Relaxed structures from a DFT study of these cases:
- C on O's site with added F near the interface of amorphous SiO2 on amorphous InGaZnO4 (model 2)
- C on O's site near the interface of amorphous SiO2 on amorphous InGaZnO4 (model 2)

They can include metastable forms and reference structures, such as a clean host or a free molecule. Learned potentials proposed many of the starting structures, and made any amorphous part.

A periodic cell (CGa20In20O149Si35Zn20, charge +1, net moment 1 μB), relaxed in r2SCAN:
245
Lattice="11 0 0 0 11 0 0 0 26.7144" pbc="T T T"
Zn 8.952 1.192 0.13
In 8.421 5.754 0.066
O 3.528 9.048 0.142
O 6.933 1.44 0.151
O 7.274 3.926 0.547
Zn 10.749 3.5 0.671
O 6.744 6.899 0.69
O 9.638 10.503 0.796
Zn 5.817 0.137 0.91
O 6.723 9.463 0.854
Ga 2.527 10.486 1.095
Zn 2.688 7.524 1.184
O 9.729 7.782 1.225
O 3.987 6.193 1.623
Zn 2.454 2.489 1.747
O 4.141 0.171 1.776
O 9.561 2.324 1.788
O 1.363 9.211 1.777
O 1.052 3.941 2.095
O 9.119 5.312 2.06
In 8.472 9.235 2.15
Zn 10.528 0.59 2.172
O 1.487 0.873 2.28
Zn 10.749 6.528 2.26
In 5.751 6.65 2.51
In 7.988 3.444 2.621
O 1.539 6.822 2.808
O 3.59 3.302 3.011
In 2.866 5.219 3.133
O 7.483 7.716 3.374
O 9.027 10.838 3.43
O 6.633 2.121 3.467
Ga 4.579 10.386 3.451
O 6.859 5.134 3.632
Ga 1.627 8.585 3.553
O 3.553 8.863 3.582
Ga 8.538 6.077 3.744
O 6.395 10.319 3.675
In 0.225 3.348 3.918
Zn 1.929 0.658 4.214
Zn 4.852 2.497 4.181
O 4.533 6.317 4.326
O 10.103 6.825 4.306
O 9.313 3.936 4.374
Ga 7.393 0.746 4.455
O 3.828 0.699 4.556
O 0.868 9.98 4.634
Zn 10.196 0.112 4.959
O 1.606 4.666 5.045
Zn 6.918 8.751 4.994
O 0.574 1.669 5.214
Ga 5.847 5.262 5.311
O 1.915 7.733 5.303
Ga 3.821 7.779 5.294
O 8.759 1.272 5.65
O 4.599 3.876 5.718
In 0.278 6.204 5.93
O 5.07 9.098 5.853
O 6.758 6.829 6.082
O 6.181 1.124 6.158
Ga 2.84 3.986 6.328
O 7.148 4.293 6.346
O 8.03 9.668 6.251
In 9.085 3.243 6.439
In 4.401 0.096 6.522
Ga 1.244 9.124 6.476
O 2.739 2.212 6.873
O 9.634 5.31 6.916
O 4.079 6.801 6.93
Zn 6.152 2.848 7.22
Ga 7.899 5.896 7.242
O 2.724 9.953 7.225
Zn 7.745 0.442 7.335
Ga 0.952 1.686 7.271
C 10.63 9.99 7.309
Zn 5.703 7.883 7.384
O 10.579 0.221 7.547
O 0.713 7.564 7.525
O 10.838 3.072 7.655
Ga 8.915 9.007 7.73
O 2.165 4.884 7.86
O 7.989 2.274 8.148
Ga 3.161 6.339 8.397
O 8.438 7.381 8.375
O 4.572 0.518 8.613
Zn 3.321 2.198 8.801
Zn 0.388 4.494 8.82
O 5.283 3.148 8.907
O 7.253 5.27 8.936
O 1.575 1.238 9.031
O 8.041 10.151 8.987
O 5.35 8.592 9.064
In 3.563 9.688 9.143
Ga 0.568 7.649 9.364
O 2.478 7.65 9.6
O 10.679 6.089 9.686
Ga 5.739 4.686 9.827
O 4.316 5.866 9.775
Ga 8.782 5.946 9.839
Ga 8.564 2.57 9.865
O 9.897 1.364 10.225
Zn 9.519 10.505 10.245
In 5.358 1.387 10.393
In 6.883 8.865 10.431
Ga 0.646 1.834 10.478
O 10.981 9.059 10.453
O 9.117 4.188 10.572
O 3.616 2.505 10.75
O 0.988 3.673 10.783
O 3.285 10.447 11.011
O 7.28 1.98 11.127
Ga 3.803 6.997 11.229
O 8.093 7.066 11.157
O 5.878 10.587 11.382
Ga 2.704 3.792 11.602
O 6.008 4.707 11.655
O 8.491 9.69 11.746
In 1.454 9.961 11.764
Zn 10.495 4.572 11.932
O 5.417 7.828 11.897
O 0.86 0.977 12.092
O 3.031 5.556 12.185
O 2.779 8.163 12.335
In 9.638 8.025 12.389
O 10.837 6.351 12.549
Zn 7.019 3.344 12.596
In 7.384 0.288 12.663
In 6.803 6.317 12.76
In 4.339 9.668 12.763
Zn 1.478 6.968 13.191
O 2.598 3.318 13.378
O 0.337 8.981 13.396
O 6.135 1.945 13.581
O 8.085 4.66 13.587
O 10.382 3.46 13.664
O 2.446 10.447 13.813
O 8.942 0.688 13.881
In 0.948 2.03 13.868
O 8.23 7.441 13.903
In 3.481 4.985 14.23
O 5.665 10.538 14.156
O 5.293 6.156 14.348
Si 9.195 4.054 14.632
Si 1.163 9.825 14.551
Si 5.593 1.038 14.816
O 0.161 0.034 15.015
O 2.176 6.44 15.062
Si 9.51 10.941 15.162
O 4.103 1.456 15.277
O 8.987 9.428 15.3
Si 8.171 8.05 15.404
O 8.382 2.971 15.513
Si 5.308 7.171 15.649
O 4.033 8.172 15.563
O 1.619 2.467 15.714
O 6.586 8.121 15.746
O 9.842 5.051 15.758
O 1.469 8.878 15.809
O 6.577 1.164 16.105
O 3.892 3.937 16.14
Si 2.543 7.701 16.05
Si 3.132 2.389 16.153
O 9.155 0.682 16.544
Si 7.998 1.806 16.555
O 8.818 7.225 16.611
O 5.127 6.163 16.904
Si 9.391 5.811 17.124
Si 4.672 4.702 17.415
O 2.602 7.454 17.629
O 3.145 1.953 17.689
O 5.93 3.844 17.869
O 8.253 5.004 17.937
O 7.985 2.362 18.065
O 10.57 6.132 18.179
O 0.738 0.768 18.393
Si 7.405 3.78 18.552
O 3.644 4.819 18.628
Si 1.994 1.761 18.799
Si 2.592 7.894 19.192
O 9.846 9.765 19.235
O 1.37 3.177 19.262
O 3.009 9.433 19.45
Si 10.847 0.029 19.545
Si 10.864 6.538 19.729
O 1.132 7.531 19.757
O 2.867 1.065 19.975
O 3.646 7.016 20.025
Si 3.805 5.424 20.134
O 7.371 3.818 20.159
O 9.941 1.125 20.345
O 9.686 7.417 20.431
O 0.143 5.151 20.541
Si 2.55 10.578 20.517
Si 9.275 8.979 20.582
O 0.953 10.459 20.598
Si 1.262 3.978 20.666
O 5.272 5.215 20.696
O 7.68 9.051 20.932
O 2.675 4.698 21.021
Si 6.483 4.418 21.375
Si 9.394 0.58 21.779
O 0.995 2.845 21.79
O 9.809 9.964 21.817
O 7.77 0.546 21.863
O 3.168 10.474 21.98
Si 7.223 10.024 22.18
O 5.832 3.235 22.258
O 7.328 5.443 22.258
O 5.632 9.898 22.287
O 10.046 1.489 22.943
Si 4.385 10.614 23.01
Si 0.467 2.242 23.18
O 8.792 7.388 23.328
O 4.856 1.102 23.41
O 9.599 4.956 23.424
Si 8.248 5.864 23.512
Si 5.284 2.632 23.63
O 7.827 9.733 23.666
O 1.391 1.205 24.044
O 3.927 3.363 24.202
O 0.479 3.459 24.231
O 0.914 5.995 24.263
Si 8.862 8.666 24.319
O 3.881 9.917 24.373
Si 10.771 4.865 24.504
O 10.322 9.145 24.744
O 6.436 2.841 24.767
O 3.185 7.355 24.782
O 7.547 5.647 24.923
Si 2.032 6.373 25.364
O 5.558 8.274 25.408
Si 3.986 8.651 25.351
Si 1.201 1.288 25.662
Si 3.45 3.54 25.732
O 8.159 8.227 25.745
O 2.722 4.968 25.916
O 10.259 4.876 26.067
O 10.777 1.837 26.204
O 2.381 2.364 26.292
O 1.518 10.836 26.3
Si 6.352 2.924 26.39
Si 6.731 8.237 26.483
O 1.289 7.16 26.569
O 4.75 3.22 26.693
In 10.966 8.983 26.681

A periodic cell (CGa20In20O149Si35Zn20, charge -1, net moment 1 μB), relaxed in r2SCAN:
245
Lattice="11 0 0 0 11 0 0 0 26.7144" pbc="T T T"
In 0.056 9.035 0.035
O 7.072 1.512 0.139
O 3.541 9.059 0.135
Zn 9.071 1.167 0.234
In 8.469 5.918 0.153
O 7.295 4.027 0.485
Zn 10.735 3.554 0.601
O 6.698 7.024 0.669
O 6.836 9.626 0.901
O 9.804 10.54 0.974
Ga 2.6 10.523 1.104
Zn 2.673 7.561 1.226
O 9.754 7.76 1.187
Zn 6.096 0.405 1.351
O 3.948 6.217 1.638
Zn 2.35 2.518 1.734
O 4.274 0.079 1.791
O 9.582 2.425 1.809
O 1.493 9.17 1.812
O 1.034 4.043 2.013
O 9.072 5.343 2.142
O 1.643 0.82 2.167
In 8.531 9.21 2.195
Zn 10.652 6.567 2.417
Zn 10.596 0.7 2.452
In 7.9 3.464 2.526
In 5.731 6.631 2.498
O 3.605 3.321 2.859
O 1.484 6.815 2.904
In 2.83 5.209 3.133
O 6.611 1.853 3.153
O 7.47 7.669 3.292
Ga 4.564 10.246 3.434
O 6.681 4.95 3.474
O 8.968 10.779 3.522
Ga 1.716 8.551 3.644
In 10.979 3.587 3.747
O 3.631 8.697 3.656
O 6.362 10.194 3.737
Zn 4.833 2.324 3.914
Ga 8.377 6.022 4.02
O 0.147 1.619 4.241
Zn 1.894 0.778 4.298
Ga 7.388 0.631 4.402
O 9.093 4.08 4.438
O 4.493 6.197 4.36
O 10.064 6.766 4.377
O 3.852 0.59 4.487
O 0.963 9.957 4.626
O 1.555 4.578 4.997
Zn 6.949 8.634 5.024
Zn 10.057 0.092 5.165
Ga 5.78 5.044 5.202
Ga 3.855 7.641 5.424
O 4.582 3.559 5.478
O 1.967 7.703 5.47
O 8.597 1.397 5.607
O 7.153 6.533 5.55
Ga 2.787 3.54 6.021
In 0.318 6.384 5.99
O 5.131 8.945 5.972
O 8.187 9.714 6.087
O 6.135 0.987 6.223
O 2.305 1.764 6.26
In 4.313 0.03 6.497
In 9 3.261 6.454
O 6.967 4.219 6.464
Ga 1.05 9.42 6.476
O 10.959 0.005 6.903
O 4.328 6.577 6.984
O 9.56 5.339 7.061
Ga 7.757 5.855 7.229
O 2.698 9.872 7.213
Zn 7.806 0.378 7.278
Zn 6.101 2.671 7.275
Ga 0.842 1.502 7.419
O 10.846 3.047 7.519
Ga 8.883 8.815 7.54
Zn 5.683 7.902 7.586
C 10.777 8.362 7.554
O 2.95 4.006 7.794
O 1.334 6.086 7.89
O 7.587 7.559 8.031
O 8.026 2.21 8.161
Ga 3.157 5.827 8.175
Zn 0.038 4.698 8.491
O 4.378 0.636 8.587
Zn 3.291 2.418 8.838
O 8.184 10.056 8.857
O 5.433 3.07 9.035
O 7.261 5.212 9.002
O 1.617 1.322 9.095
Ga 0.551 7.627 9.207
O 5.179 8.741 9.195
In 3.376 9.769 9.177
O 4.183 5.791 9.748
O 10.447 6.14 9.737
O 2.41 7.827 9.705
Ga 8.539 2.464 9.893
Ga 5.68 4.681 9.867
O 9.943 1.305 10.134
Ga 8.678 5.736 10.056
Zn 9.598 10.418 10.149
In 5.261 1.364 10.405
In 6.857 8.9 10.359
Ga 0.641 1.885 10.536
O 10.933 9.005 10.64
O 3.624 2.608 10.812
O 9.044 4.043 10.764
O 0.965 3.687 10.903
O 7.256 1.927 11.147
Ga 3.651 7.111 11.084
O 8.031 7.085 11.137
O 3.231 10.569 11.074
O 5.843 10.601 11.38
Ga 2.681 3.876 11.64
O 6.011 4.75 11.684
O 8.431 9.714 11.677
In 1.42 9.961 11.82
O 5.336 7.837 11.856
Zn 10.54 4.583 11.981
O 0.803 0.996 12.139
O 2.983 5.655 12.178
In 9.649 8.061 12.291
O 2.752 8.235 12.408
In 7.372 0.295 12.637
Zn 7.077 3.378 12.557
O 10.787 6.358 12.631
In 4.322 9.694 12.74
In 6.734 6.404 12.758
Zn 1.431 7.037 13.204
O 2.602 3.406 13.431
O 0.301 8.992 13.497
O 6.167 1.998 13.588
O 8.073 4.716 13.623
O 10.36 3.45 13.707
O 8.891 0.681 13.909
In 0.972 2.061 13.887
O 8.197 7.543 13.86
O 2.406 10.516 13.87
O 5.626 10.589 14.149
In 3.473 5.099 14.211
O 5.283 6.228 14.387
Si 9.179 4.081 14.648
Si 1.136 9.874 14.606
Si 5.591 1.093 14.799
O 0.132 0.086 15.065
O 2.163 6.516 15.089
Si 9.486 10.973 15.194
O 4.109 1.548 15.264
Si 8.167 8.089 15.381
O 8.992 9.458 15.381
O 8.345 3.022 15.548
O 4.031 8.24 15.616
O 1.617 2.516 15.741
Si 5.306 7.243 15.683
O 9.87 5.049 15.782
O 6.589 8.185 15.76
O 1.474 8.959 15.889
O 6.551 1.193 16.117
Si 3.141 2.474 16.145
Si 2.536 7.766 16.078
O 3.886 4.029 16.152
O 9.128 0.731 16.571
Si 7.964 1.844 16.572
O 8.795 7.217 16.569
O 5.145 6.236 16.944
Si 9.401 5.837 17.119
Si 4.675 4.771 17.428
O 3.17 2.032 17.685
O 2.605 7.467 17.652
O 5.934 3.91 17.881
O 8.28 5.032 17.956
O 7.948 2.392 18.091
O 10.57 6.203 18.177
O 0.758 0.829 18.391
Si 7.405 3.828 18.567
O 3.668 4.88 18.661
Si 2.018 1.823 18.788
Si 2.6 7.939 19.201
O 9.874 9.815 19.24
O 1.393 3.232 19.273
O 3.017 9.483 19.419
Si 10.87 0.086 19.545
Si 10.873 6.591 19.729
O 1.14 7.585 19.772
O 2.898 1.118 19.954
O 3.652 7.078 20.054
O 7.38 3.899 20.172
Si 3.825 5.486 20.166
O 9.96 1.182 20.337
O 9.701 7.47 20.439
O 0.158 5.201 20.53
Si 2.581 10.632 20.494
Si 9.301 9.035 20.595
O 0.984 10.522 20.592
Si 1.278 4.029 20.679
O 5.289 5.295 20.744
O 2.687 4.755 21.041
O 7.711 9.1 20.954
Si 6.504 4.484 21.408
O 7.782 0.595 21.839
Si 9.407 0.64 21.774
O 1.003 2.9 21.8
O 9.845 10.032 21.811
O 3.231 10.51 21.934
O 5.85 3.268 22.238
Si 7.26 10.073 22.21
O 7.35 5.49 22.311
O 5.674 9.904 22.329
O 10.045 1.556 22.933
Si 4.408 10.633 23.014
Si 0.47 2.297 23.197
O 8.789 7.491 23.348
O 4.892 1.123 23.386
O 9.667 5.09 23.401
Si 5.324 2.653 23.618
Si 8.29 5.952 23.55
O 7.905 9.845 23.684
O 1.395 1.246 24.029
O 3.973 3.385 24.186
O 0.46 3.511 24.238
O 1.015 6.018 24.251
O 3.83 9.934 24.335
Si 8.899 8.751 24.37
Si 10.815 4.952 24.507
O 6.504 2.859 24.72
O 3.306 7.352 24.796
O 10.364 9.199 24.802
O 7.635 5.725 24.973
Si 2.123 6.396 25.373
O 5.626 8.482 25.405
Si 4.026 8.706 25.36
Si 1.244 1.288 25.664
Si 3.509 3.542 25.73
O 8.179 8.335 25.78
O 2.793 4.977 25.914
O 10.28 4.973 26.053
O 10.825 1.855 26.203
O 2.422 2.378 26.248
Si 6.441 2.957 26.347
O 1.577 10.829 26.262
O 1.349 7.191 26.542
Si 6.753 8.409 26.535
O 4.826 3.202 26.648

A periodic cell (CGa20In20O149Si35Zn20, charge +4), relaxed in r2SCAN:
245
Lattice="11 0 0 0 11 0 0 0 26.7144" pbc="T T T"
Zn 10.63 3.35 0.146
O 3.639 8.918 0.132
O 6.953 1.488 0.502
O 7.194 4.018 0.45
Zn 8.813 0.872 0.553
O 6.778 6.96 0.717
O 7.117 9.543 0.912
Ga 2.895 10.399 1.049
O 9.954 7.634 1.123
O 9.961 10.46 1.092
Zn 2.764 7.515 1.244
Zn 2.555 2.891 1.35
Zn 0.176 6.098 1.382
O 0.943 4.079 1.518
Zn 0.297 0.691 1.69
O 9.426 2.448 1.692
O 3.944 6.136 1.743
Zn 6.337 0.121 1.807
O 2.198 0.993 1.84
O 1.597 9.186 1.818
O 9.285 5.203 2.135
O 4.51 10.557 2.063
In 8.819 9.024 2.275
In 7.65 3.322 2.379
In 5.819 6.529 2.496
O 1.338 6.689 2.9
O 3.231 3.305 3.136
In 10.728 3.513 3.088
O 8.09 10.832 3.237
O 6.422 1.917 3.399
O 7.601 7.563 3.374
In 2.939 5.408 3.472
O 6.988 4.962 3.579
Ga 1.206 8.453 3.558
O 0.287 1.545 3.657
Zn 2.199 1.541 3.777
Ga 8.707 5.947 3.773
Ga 4.259 10.209 3.818
O 10.48 9.366 3.924
Zn 4.773 2.593 4.084
Zn 9.88 0.308 4.222
O 4.721 6.25 4.306
O 2.994 8.957 4.26
O 3.775 0.851 4.586
Ga 7.083 0.604 4.67
O 9.806 4.378 4.665
O 5.827 10.034 4.756
Zn 6.866 8.397 5.022
O 1.806 4.719 5.192
O 9.494 6.895 5.229
Ga 5.913 5.224 5.285
O 8.754 1.29 5.505
O 1.077 7.799 5.455
Ga 10.002 8.671 5.644
O 4.708 3.767 5.726
In 0.21 5.847 6.01
Ga 2.784 8.336 6.033
O 8.241 9.344 6.061
O 7.311 4.355 6.246
O 6.588 6.829 6.252
O 6.28 1.199 6.356
In 9.254 3.21 6.42
Ga 2.931 3.853 6.351
In 4.34 0.514 6.632
O 0.25 10.96 6.6
O 2.693 2.019 6.782
O 3.704 7.04 6.94
C 0.034 9.757 7.037
O 3.148 9.841 7.055
Ga 8.044 5.947 7.157
Zn 8.049 0.677 7.342
Zn 6.306 3.027 7.318
O 9.69 5.069 7.364
Ga 1.038 1.463 7.494
O 0.073 2.963 7.493
O 1.013 6.398 7.944
Zn 5.418 7.217 7.895
Ga 7.927 8.916 7.858
O 8.106 2.47 8.129
O 2.805 4.402 8.096
O 0.559 9.364 8.12
O 8.857 7.395 8.187
Ga 2.831 6.271 8.395
O 6.232 8.773 8.627
O 4.364 0.718 8.723
O 8.481 10.431 8.672
Zn 3.387 2.662 8.836
O 7.066 5.645 8.829
Zn 0.09 4.665 8.863
O 5.401 3.254 8.999
In 2.891 10.168 9.109
O 1.557 0.966 9.184
Ga 0.461 7.726 9.358
O 4.411 6.258 9.543
O 2.395 7.843 9.647
Ga 5.677 4.879 9.833
Ga 8.669 6.113 9.806
Ga 8.535 2.629 9.919
O 10.528 6.293 10.033
O 9.91 1.436 10.132
Zn 9.574 10.541 10.253
In 5.249 1.481 10.498
Ga 0.631 1.869 10.549
O 9.025 4.312 10.457
O 0.894 3.729 10.658
In 6.673 8.931 10.658
O 10.875 9.063 10.675
O 3.508 2.602 10.774
O 7.236 2.035 11.124
O 7.922 7.173 11.138
O 3.166 10.422 11.09
Ga 3.557 7.2 11.173
O 5.751 10.683 11.44
Ga 2.566 3.903 11.592
O 5.945 4.809 11.626
O 8.368 9.803 11.656
Zn 10.382 4.744 11.885
O 5.22 7.939 11.863
In 1.34 9.994 11.941
O 3.057 5.623 12.026
O 0.801 1.05 12.16
In 9.553 8.098 12.342
O 2.624 8.204 12.485
Zn 6.933 3.43 12.601
In 7.313 0.371 12.702
In 6.679 6.395 12.794
O 10.67 6.408 12.764
In 4.188 9.714 12.912
O 2.384 3.509 13.363
Zn 1.247 7.136 13.42
O 6.016 2.012 13.512
O 7.991 4.784 13.532
O 10.249 3.544 13.561
O 0.213 9.039 13.565
O 8.942 0.781 13.81
O 8.065 7.624 13.828
In 0.792 2.152 13.919
O 2.345 10.502 13.913
In 3.352 5.124 14.209
O 5.57 10.633 14.185
O 5.176 6.261 14.346
Si 9.107 4.161 14.573
Si 1.066 9.908 14.696
Si 5.473 1.158 14.804
O 0.073 0.138 15.09
O 2.087 6.542 15.13
Si 9.417 0.054 15.151
O 3.978 1.598 15.209
O 8.822 9.574 15.255
O 8.265 3.065 15.406
Si 8.087 8.159 15.368
O 3.957 8.272 15.579
O 1.506 2.586 15.731
O 9.799 5.106 15.702
Si 5.218 7.248 15.683
O 6.524 8.151 15.793
O 1.407 8.973 15.949
O 6.459 1.323 16.076
O 3.765 4.044 16.141
Si 2.489 7.788 16.135
Si 3.023 2.494 16.156
O 9.031 0.808 16.506
Si 7.897 1.947 16.51
O 8.882 7.343 16.481
O 4.997 6.24 16.917
Si 9.366 5.916 17.051
Si 4.572 4.768 17.426
O 3.071 1.994 17.668
O 2.599 7.461 17.686
O 5.872 3.934 17.799
O 8.149 5.184 17.815
O 7.96 2.531 18
O 10.535 6.185 18.129
O 0.708 0.757 18.413
Si 7.353 3.943 18.465
O 3.613 4.812 18.698
Si 1.966 1.749 18.816
O 1.323 3.134 19.332
Si 2.591 7.865 19.261
O 9.834 9.762 19.256
O 2.987 9.407 19.498
Si 10.825 0.03 19.576
Si 10.828 6.527 19.698
O 1.131 7.468 19.8
O 2.873 1.044 19.96
O 7.36 4.003 20.063
O 3.664 6.994 20.085
Si 3.748 5.394 20.218
O 9.902 1.114 20.383
O 9.665 7.402 20.42
O 0.029 5.119 20.489
Si 2.534 10.574 20.533
Si 9.262 8.957 20.587
O 0.935 10.484 20.64
Si 1.165 3.984 20.691
O 5.143 5.072 20.902
O 7.673 8.985 20.958
O 2.552 4.733 21.067
Si 6.541 4.463 21.369
Si 9.335 0.545 21.796
O 9.781 9.938 21.84
O 7.713 0.478 21.893
O 0.874 2.936 21.899
O 3.168 10.467 21.994
O 7.375 5.576 22.167
Si 7.216 9.941 22.207
O 6.228 3.178 22.309
O 5.631 9.759 22.325
O 9.947 1.453 22.991
Si 4.41 10.561 22.984
Si 0.351 2.213 23.219
O 4.934 1.054 23.309
O 9.68 4.986 23.303
Si 8.317 5.894 23.424
O 8.953 7.392 23.358
Si 5.514 2.52 23.562
O 7.834 9.676 23.71
O 1.331 1.144 23.986
O 4.199 3.379 24.072
O 1.06 5.905 24.223
Si 8.936 8.673 24.335
O 0.295 3.355 24.397
Si 10.806 4.895 24.416
O 3.911 9.902 24.38
O 6.561 2.548 24.833
O 7.6 5.581 24.817
O 3.334 7.303 24.793
O 10.358 9.242 24.805
Si 2.194 6.285 25.314
Si 4.124 8.631 25.325
Si 3.601 3.471 25.543
O 5.715 8.402 25.457
Si 1.381 1.121 25.596
O 2.881 4.882 25.827
O 8.27 8.125 25.764
O 2.518 2.304 26.035
O 10.264 5.033 25.996
O 1.749 10.67 26.223
O 0.031 1.55 26.432
Si 6.38 2.819 26.403
Si 6.874 8.351 26.55
O 1.417 6.996 26.583
O 4.776 3.139 26.663
In 8.403 5.84 26.679
In 0.155 8.977 26.654

A periodic cell (CGa20In20O149Si35Zn20, charge +4), relaxed in r2SCAN:
245
Lattice="11 0 0 0 11 0 0 0 26.7144" pbc="T T T"
O 1.3 6.956 0.016
In 10.984 9.076 0
Zn 8.981 1.066 0.078
O 3.582 9.106 0.132
O 7.022 1.403 0.172
O 7.237 3.909 0.428
Zn 10.738 3.451 0.465
O 6.671 6.866 0.678
O 6.836 9.452 0.839
Zn 5.896 0.098 0.954
O 9.743 10.559 0.962
Zn 2.776 7.646 1.148
Ga 2.568 10.533 1.081
O 9.837 7.816 1.256
Zn 2.455 2.563 1.605
Zn 0.02 6.307 1.59
O 3.9 6.265 1.709
O 4.236 0.057 1.806
O 1.062 4.155 1.823
O 1.502 9.126 1.781
O 9.651 2.511 1.908
O 9.103 5.345 1.996
O 1.649 0.877 2.108
In 8.534 9.194 2.192
Zn 10.609 0.71 2.322
In 7.862 3.52 2.427
In 5.717 6.656 2.528
O 3.483 3.296 3.007
O 1.224 6.713 3.123
In 2.794 5.245 3.158
O 7.379 7.732 3.333
O 6.688 2.111 3.377
In 0.03 3.454 3.483
Ga 4.555 10.268 3.472
O 8.914 10.8 3.477
O 6.888 5.13 3.582
Ga 8.595 6.209 3.622
Ga 1.551 8.515 3.561
O 3.473 8.77 3.775
O 6.35 10.266 3.768
Zn 4.872 2.419 3.99
Zn 2.008 0.895 4.208
O 0.218 1.582 4.22
Ga 7.417 0.72 4.395
O 4.492 6.231 4.379
O 3.908 0.656 4.519
O 9.639 4.483 4.572
O 9.718 7.274 4.58
O 0.949 10.023 4.613
Zn 10.139 0.058 4.947
O 1.605 4.578 4.96
Zn 6.95 8.7 5.055
Ga 5.864 5.19 5.259
Ga 3.816 7.673 5.408
In 0.1 6.084 5.453
O 8.799 1.378 5.591
O 4.665 3.684 5.611
O 1.801 7.654 5.559
Ga 2.831 3.624 6.039
O 5.134 8.977 5.953
O 6.275 1.129 6.136
O 2.304 1.836 6.237
O 6.639 6.761 6.162
O 8.192 9.737 6.189
In 9.142 3.325 6.335
O 7.217 4.294 6.292
Ga 1.538 9.343 6.266
In 4.563 0.053 6.484
O 3.95 6.751 7.066
Zn 6.167 2.867 7.171
O 9.689 5.547 7.189
O 2.946 9.967 7.19
Zn 7.869 0.609 7.274
Ga 7.812 5.857 7.296
C 0.08 9.905 7.42
O 10.701 0.11 7.472
Ga 0.967 1.718 7.482
O 10.895 3.159 7.478
Zn 5.539 7.799 7.581
O 2.709 4.103 7.826
Ga 8.473 9.03 7.805
O 10.388 8.979 8.011
O 8.081 2.433 8.064
Ga 3.034 5.841 8.314
O 7.891 7.476 8.468
O 4.539 0.733 8.572
Zn 10.976 4.752 8.611
O 1.251 6.316 8.606
Zn 3.409 2.552 8.865
O 5.358 3.244 8.859
O 7.276 5.168 9.048
O 7.887 10.361 8.953
O 1.719 1.426 9.118
O 5.16 8.68 9.224
In 3.492 9.996 9.233
Ga 0.541 7.818 9.336
Ga 8.571 2.948 9.749
O 1.484 9.29 9.747
O 4.163 5.943 9.815
Ga 5.657 4.719 9.903
Ga 8.614 6.248 9.903
O 9.934 1.682 10.071
O 9.561 4.553 10.16
O 10.082 7.418 10.245
Zn 9.101 0.043 10.318
In 5.42 1.445 10.402
Ga 0.681 1.999 10.535
In 6.784 8.908 10.522
O 3.834 2.751 10.8
O 1.09 3.769 10.907
O 7.351 2.253 11.005
O 3.501 10.743 11.169
O 7.79 7.124 11.286
Ga 3.968 6.951 11.407
O 6.043 10.703 11.411
O 8.6 9.763 11.644
Ga 2.774 3.836 11.732
O 5.912 4.824 11.719
In 1.597 10.101 11.717
Zn 10.613 4.637 11.959
O 0.821 1.026 12.077
O 5.402 7.939 12.111
O 2.741 8.182 12.08
O 3.095 5.591 12.343
In 9.609 7.976 12.354
Zn 6.932 3.392 12.614
O 10.839 6.345 12.703
In 7.41 0.238 12.84
In 4.356 9.733 12.847
In 6.765 6.342 12.955
Zn 1.539 6.981 13.133
O 0.34 9.074 13.196
O 2.617 3.297 13.464
O 8.114 4.702 13.489
O 6.136 1.943 13.567
O 10.381 3.499 13.628
O 9.041 0.775 13.839
O 2.478 10.396 13.794
In 0.916 2.064 13.902
O 8.232 7.531 13.935
O 5.719 10.567 14.212
In 3.456 4.957 14.381
O 5.279 6.134 14.465
Si 1.136 9.804 14.462
Si 9.197 4.119 14.593
Si 5.606 1.087 14.863
O 0.188 0.031 14.968
O 2.162 6.457 15.032
Si 9.544 0.019 15.159
O 4.112 1.466 15.315
O 8.88 9.564 15.277
O 8.345 3.037 15.431
Si 8.169 8.132 15.446
O 4.005 8.191 15.577
O 1.597 2.429 15.749
O 9.81 5.122 15.717
Si 5.276 7.185 15.747
O 1.383 8.826 15.698
O 6.585 8.096 15.816
Si 2.498 7.709 16.038
O 6.629 1.218 16.108
Si 3.104 2.355 16.215
O 3.842 3.917 16.217
O 9.233 0.816 16.509
Si 8.041 1.903 16.538
O 8.931 7.352 16.605
O 5.026 6.187 16.99
Si 9.383 5.883 17.101
Si 4.625 4.7 17.487
O 2.514 7.468 17.609
O 3.107 1.899 17.735
O 8.153 5.135 17.835
O 5.91 3.847 17.854
O 8.056 2.488 18.026
O 10.546 6.098 18.188
O 0.679 0.774 18.434
Si 7.399 3.876 18.506
O 3.604 4.772 18.698
Si 1.946 1.749 18.85
Si 2.535 7.892 19.183
O 1.348 3.18 19.292
O 9.783 9.766 19.258
O 2.937 9.437 19.409
Si 10.787 0.025 19.58
Si 10.822 6.525 19.74
O 1.09 7.515 19.766
O 2.804 1.054 20.035
O 3.607 7.021 19.999
O 7.372 3.914 20.104
Si 3.752 5.435 20.183
O 9.877 1.112 20.391
O 9.644 7.402 20.435
Si 2.486 10.546 20.516
O 0.085 5.143 20.559
Si 9.234 8.961 20.602
O 0.891 10.434 20.622
Si 1.216 3.988 20.688
O 5.218 5.234 20.753
O 7.645 9.003 20.969
O 2.613 4.727 21.074
Si 6.486 4.463 21.34
Si 9.332 0.555 21.818
O 0.929 2.863 21.818
O 7.709 0.498 21.933
O 9.756 9.941 21.855
O 3.125 10.37 21.963
O 5.916 3.239 22.226
O 7.36 5.508 22.172
Si 7.188 9.962 22.219
O 5.601 9.798 22.319
O 9.977 1.479 22.984
Si 4.348 10.562 22.962
Si 0.401 2.229 23.182
O 4.82 1.07 23.277
O 9.622 4.944 23.372
Si 8.269 5.86 23.439
O 8.885 7.366 23.352
Si 5.31 2.57 23.533
O 7.778 9.662 23.723
O 1.341 1.165 24.008
O 3.972 3.319 24.14
O 0.434 3.421 24.285
O 0.95 5.971 24.318
Si 8.867 8.638 24.34
O 3.846 9.918 24.36
Si 10.771 4.867 24.467
O 6.452 2.687 24.706
O 7.502 5.582 24.811
O 10.279 9.216 24.815
O 3.163 7.344 24.914
Si 4.005 8.67 25.339
Si 2.066 6.278 25.438
O 5.579 8.308 25.402
Si 1.188 1.206 25.617
Si 3.481 3.442 25.658
O 8.182 8.088 25.763
O 2.792 4.878 25.916
O 10.219 4.928 26.036
O 10.76 1.748 26.207
O 2.375 2.294 26.219
Si 6.363 2.823 26.305
O 1.504 10.752 26.261
Si 6.742 8.22 26.483
O 4.76 3.071 26.645
In 8.328 5.751 26.658
